Relaxed structures: amorphous La50Hf38Bi12 oxide

A learned potential made each cell by melting and quenching, and DFT then relaxed it at 0 K.

A cell of the glass, with its volume free (Bi4Hf14La18O61), relaxed in r2SCAN+rVV10:
97
Lattice="11.3279 0 0 0 11.3279 0 0 0 11.3279" pbc="T T T"
La 2.423 7.822 0.004
O 9.562 10.8 0.281
O 6.079 0.157 0.365
O 8.815 2.252 0.763
O 9.189 8.092 0.966
Hf 10.852 9.353 1.044
Hf 5.678 9.619 1.155
O 1.325 10.24 1.497
O 6.328 2.632 1.631
O 1.124 4.373 1.649
O 2.897 1.292 1.671
O 3.994 4.117 1.735
O 8.193 5.137 1.756
O 0.486 7.669 1.786
Hf 7.456 0.949 1.863
O 3.355 6.953 1.895
La 10.434 5.662 2.026
O 7.513 10.173 1.973
La 5.985 5.431 2.292
La 11.048 2.181 2.356
O 4.175 9.689 2.433
O 6.227 7.925 2.611
Hf 2.605 5.134 2.79
Hf 8.256 8.507 2.825
O 10.275 9.48 3.06
Bi 2.39 11.099 3.077
O 8.966 1.28 3.252
La 4.533 2.341 3.334
O 6.151 0.621 3.406
O 10.263 3.945 3.615
Hf 4.068 8.04 3.577
O 0.461 0.517 3.726
O 9.447 7.111 3.839
Hf 0.347 7.986 3.873
O 0.967 6.071 3.953
O 4.183 6.069 4.042
O 2.205 8.665 4.113
O 2.601 3.675 4.171
O 6.25 3.939 4.152
O 7.897 9.486 4.652
La 8.512 3.096 4.927
La 9.939 11.03 4.908
O 4.89 9.243 5.105
Hf 6.325 10.821 5.068
O 4.497 0.729 5.654
O 7.798 0.803 5.73
O 10.771 2.323 5.697
La 0.869 4.42 5.672
O 10.928 8.608 5.663
O 6.486 7.052 5.802
La 5.144 5.054 5.926
La 8.715 7.338 6.118
Bi 2.959 10.675 6.259
O 8.943 5.051 6.848
O 3.002 4.405 6.852
Hf 5.364 8.312 6.917
O 6.436 3.012 6.977
O 3.956 6.951 7.025
O 6.361 10.434 7.069
O 0.995 6.276 7.344
O 10.542 10.715 7.372
O 2.091 0.737 7.643
Hf 7.239 1.072 7.695
La 11.164 1.643 7.712
Bi 0.303 8.915 7.706
O 8.816 2.359 7.848
O 3.871 9.62 7.828
La 3.716 2.399 7.869
Hf 7.642 4.148 8.175
O 5.994 5.342 8.226
O 9.846 7.909 8.287
Hf 2.816 5.84 8.363
O 0.591 3.668 8.531
O 6.662 8.134 8.493
O 5.514 1.243 8.788
La 10.687 5.653 8.988
O 7.92 11.152 9.223
La 5.43 10.372 9.434
O 3.54 4.249 9.452
O 8.22 5.629 9.667
O 4.073 6.991 9.728
Hf 5.996 6.573 9.828
O 7.361 3.038 9.909
O 1.482 6.072 10.026
La 8.58 9.003 10.015
O 3.15 1.81 10.16
Bi 9.554 1.21 10.428
O 0.358 9.173 10.498
La 1.601 3.669 10.776
La 2.088 0.04 10.895
La 5.157 2.755 10.983
O 6.427 8.374 11.032
O 10.22 4.527 11.123
O 3.934 9.746 11.116
O 0.307 1.615 11.206
Hf 8.221 4.285 11.302
O 6.165 5.134 11.259

A cell of the glass, with its volume free (Bi5Hf14La19O64), relaxed in r2SCAN+rVV10:
102
Lattice="11.5699 0 0 0 11.5699 0 0 0 11.5699" pbc="T T T"
O 8.056 5.764 0.078
O 4.782 9.685 0.107
O 2.451 4.059 0.179
Hf 9.071 7.523 0.233
Hf 3.822 5.636 0.482
O 10.79 6.656 0.802
O 5.439 6.889 0.825
La 3.194 11.446 0.881
La 0.797 8.551 0.974
O 10.164 9.298 1.282
O 7.199 10.45 1.343
La 6.925 1.318 1.398
O 4.657 1.743 1.374
Hf 1.103 3.18 1.395
O 2.443 6.867 1.35
O 8.342 3.213 1.695
La 6.722 5.148 1.936
O 10.832 3.862 1.952
O 8.059 7.773 2.057
O 10.667 0.824 2.158
La 5.628 8.64 2.223
O 1.29 10.48 2.226
O 1.951 1.62 2.258
O 4.182 5.041 2.461
Bi 8.8 9.806 2.713
O 4.229 10.406 2.892
Hf 9.673 2.393 3.043
La 10.405 5.93 3.145
O 8.32 0.792 3.227
O 1.74 4.283 3.152
Hf 2.504 6.172 3.288
La 3.987 2.818 3.358
Hf 0.641 0.4 3.486
O 6.287 3.236 3.545
O 0.787 7.241 3.452
O 4.029 7.513 3.591
O 8.029 5.623 3.956
O 11.543 2.292 4.07
Bi 2.782 9.589 4.136
O 2.233 0.06 4.764
O 8.91 2.978 4.84
O 9.892 7.703 4.774
O 6.399 7.861 4.953
O 10.967 11.31 4.98
Hf 7.206 4.109 5.131
O 11.16 5.066 5.3
Bi 1.038 3.522 5.422
La 7.875 0.762 5.483
O 2.628 6.272 5.479
Hf 4.626 6.974 5.519
Hf 8.16 7.132 5.537
O 3.896 2.311 5.634
O 5.303 4.97 5.654
La 0.378 7.66 5.91
O 3.978 9.122 5.857
O 6.068 11.286 6.181
O 6.817 2.737 6.6
O 8.084 5.44 6.587
La 3.75 0.153 6.736
Hf 11.218 0.173 6.913
O 11.424 2.3 7.016
Hf 4.826 3.311 7.116
O 8.176 8.306 7.144
O 9.26 0.266 7.333
La 5.995 9.285 7.366
O 11.469 9.645 7.366
La 9.948 4.353 7.515
O 4.795 7.097 7.5
O 0.078 6.305 7.691
O 1.608 0.083 7.765
O 2.75 3.549 7.943
La 2.904 5.89 8.175
O 5.03 1.709 8.294
O 5.056 4.541 8.711
O 2.148 8.21 8.683
O 4.056 10.162 8.673
La 9.414 9.399 8.756
La 7.478 1.393 8.866
O 7.339 10.618 8.947
Hf 1.216 9.987 9.047
La 1.117 2.253 9.214
O 8.4 3.583 9.177
O 11.235 0.038 9.308
O 11.229 4.303 9.548
O 9.544 6.917 9.748
O 5.909 8.428 9.735
La 6.384 6.019 9.781
Bi 0.043 6.545 9.821
Hf 3.855 8.735 10.012
O 11.384 8.925 10.16
O 3.76 6.629 10.252
La 4.464 2.533 10.48
O 2.647 1.232 10.602
O 6.142 0.629 10.789
Hf 6.606 10.161 10.787
O 8.336 9.13 10.873
O 2.231 9.757 10.895
O 8.838 1.325 11.073
La 9.527 3.771 11.19
Bi 10.617 0.262 11.488
O 0.037 2.23 11.454
O 5.45 4.424 11.493

A cell of the glass, with its volume free (Bi4Hf14La18O61), relaxed in r2SCAN+rVV10:
97
Lattice="11.3154 0 0 0 11.3154 0 0 0 11.3154" pbc="T T T"
O 5.711 5.248 0.136
La 2.011 7.695 0.19
O 9.326 9.951 0.198
O 11.14 0.598 0.379
O 6.797 10.798 0.357
Hf 8.806 0.607 0.465
O 7.273 2.026 0.662
O 0.327 6.067 0.677
O 4.232 10.846 0.69
Hf 5.551 1.179 1.11
O 1.752 9.912 1.349
O 3.096 5.751 1.392
La 7.468 4.332 1.452
O 9.792 2.409 1.677
Hf 0.498 1.863 1.803
O 5.164 8.573 1.773
La 7.779 8.803 1.84
O 2.44 1.147 1.983
O 4.954 3.035 1.967
O 1.509 3.593 2.019
Hf 1.231 5.581 2.408
O 9.726 8.151 2.609
O 8.475 0.084 2.711
O 7.311 6.411 2.739
O 1.54 7.641 2.689
La 4.854 6.47 2.811
La 11.273 9.698 2.941
La 3.638 10.167 3.032
O 5.51 0.383 3.091
O 7.73 3.136 3.429
O 10.85 5.024 3.392
O 11.275 1.152 3.548
Hf 9.224 1.816 3.642
La 3.411 2.775 3.553
O 2.355 5.584 4.228
La 9.382 6.506 4.186
O 7.302 9.126 4.312
O 4.028 8.104 4.399
Hf 6.857 11.038 4.432
O 1.831 9.788 4.509
Hf 2.037 7.635 4.711
O 3.084 0.888 4.836
O 11.296 7.931 4.895
O 5.332 5.523 5.136
O 8.109 1.008 5.279
O 9.738 3.053 5.266
Bi 0.357 3.98 5.314
La 6.895 3.665 5.458
O 4.704 2.822 5.618
O 10.836 10.803 5.651
Hf 1.476 0.105 5.758
La 6.226 7.541 5.969
O 5.648 10.871 6.018
O 7.988 5.792 6.105
O 0.763 1.944 6.366
O 10.617 5.588 6.37
Bi 9.877 9.081 6.358
Hf 4.303 1.153 6.737
O 2.23 7.177 6.671
La 3.794 4.907 6.987
La 9.715 1.503 7.246
O 2.793 10.949 7.156
O 1.519 4.575 7.433
O 7.959 3.342 7.58
Hf 9.072 4.987 7.677
Hf 0.666 6.503 7.843
O 4.888 6.988 7.838
O 7.501 8.511 7.776
O 5.902 1.473 7.909
O 3.187 2.417 7.853
O 11.239 8.467 7.889
O 9.301 10.534 7.907
O 10.556 3.509 8.328
La 3.233 8.778 8.291
Hf 1.273 2.656 8.363
La 6.958 10.829 8.394
O 0.329 0.894 8.7
O 7.528 5.975 8.895
O 10.234 6.099 8.987
O 4.831 4.595 9.101
O 5.015 10.016 9.28
O 1.836 6.68 9.38
Bi 8.597 7.766 9.448
La 6.763 2.946 9.631
Hf 5.627 6.369 9.73
La 10.866 10.348 9.665
O 8.549 0.996 9.815
O 1.835 9.594 9.98
O 1.468 3.153 10.315
O 4.226 7.727 10.46
La 10.746 4.385 10.69
O 4.778 1.978 10.782
O 8.546 4.212 10.755
O 6.867 7.951 10.764
Bi 2.32 0.114 11.191
La 3.588 3.926 11.215
Hf 5.338 9.353 11.152

A cell of the glass, with its volume free (Bi5Hf14La19O64), relaxed in r2SCAN+rVV10:
102
Lattice="11.6993 0 0 0 11.6993 0 0 0 11.6993" pbc="T T T"
La 5.61 6.38 0.194
O 6.614 1.429 0.334
O 3.337 2.187 0.309
Hf 9.478 5.182 0.311
Hf 0.271 7.797 0.396
La 0.349 11.414 0.55
O 5.825 4.049 0.823
La 1.694 3.905 0.911
O 0.132 2.048 1.027
O 8.985 3.259 1.015
O 2.666 11.099 1.133
Bi 4.09 9.471 1.208
O 2.033 8.433 1.319
O 3.338 5.615 1.503
Hf 7.121 2.78 1.751
O 11.116 9.109 1.792
Hf 3.792 1.065 1.902
O 0.652 6.228 1.89
O 8.106 10.434 2.025
O 5.2 11.171 1.972
O 9.14 5.872 2.179
O 5.934 6.694 2.407
Hf 2.394 6.956 2.716
La 10.353 2.002 2.828
O 10.99 11.563 2.834
O 5.342 1.984 2.887
O 2.635 2.815 2.898
Hf 9.663 9.837 3.036
La 4.691 4.485 3.116
O 8.032 1.706 3.243
O 3.663 8.708 3.179
O 7.032 4.346 3.304
Hf 7.585 6.479 3.52
O 2.896 0.258 3.625
La 1.569 10.044 3.569
O 9.026 8.059 3.742
La 6.627 11.558 3.861
La 10.749 6.25 3.959
O 3.398 6.098 4.327
O 1.106 7.43 4.299
O 8.724 10.843 4.617
Hf 2.815 1.889 4.747
O 11.362 9.944 5.015
O 8.636 5.608 5.076
O 6.674 7.525 5.053
O 10.034 1.681 5.198
O 3.985 3.481 5.199
La 7.953 3.4 5.267
O 11.483 4.305 5.286
La 4.502 8.225 5.445
O 2.359 9.371 5.625
Hf 10.248 11.381 5.837
La 2.004 5.033 5.909
O 1.334 2.237 5.95
O 10.661 7.401 6.009
O 5.52 10.336 6.046
Hf 0.689 8.36 6.246
O 3.885 1.112 6.258
La 8.554 8.065 6.417
O 6.492 1.434 6.598
Hf 11.055 2.806 6.656
O 6.36 4.203 6.791
Hf 4.843 2.98 6.988
O 9.302 10.355 7.217
O 9.216 3.343 7.297
O 11.193 0.779 7.376
O 1.432 6.778 7.377
Hf 4.958 11.567 7.529
O 3.313 4.14 7.658
O 4.24 7.305 7.751
O 0.471 9.446 7.913
Bi 7.904 1.15 8.198
La 1.952 1.333 8.311
O 0.3 3.413 8.386
O 3.336 10.867 8.448
O 4.422 1.775 8.605
O 9.499 6.92 8.598
O 7.132 7.473 8.555
La 7.66 4.91 8.677
O 6.462 11.437 8.97
Bi 3.484 5.818 9.102
Bi 5.547 8.722 9.108
La 11.391 5.746 9.16
La 10.672 10.716 9.161
La 2.136 8.921 9.349
O 7.168 2.685 9.397
O 5.34 4.982 9.773
O 0.662 0.708 10.042
O 9.506 4.411 9.999
Hf 8.524 7.73 10.19
O 9.025 9.604 10.234
O 4.102 7.737 10.416
O 1.214 6.955 10.481
La 10.6 2.444 10.572
Bi 5.3 2.698 10.676
O 0.434 9.499 10.856
O 6.693 8.593 11.019
O 9.705 0.367 11.127
O 7.799 6.009 11.141
O 10.2 7.061 11.306
La 7.62 10.996 11.541
O 11.423 4.536 11.567
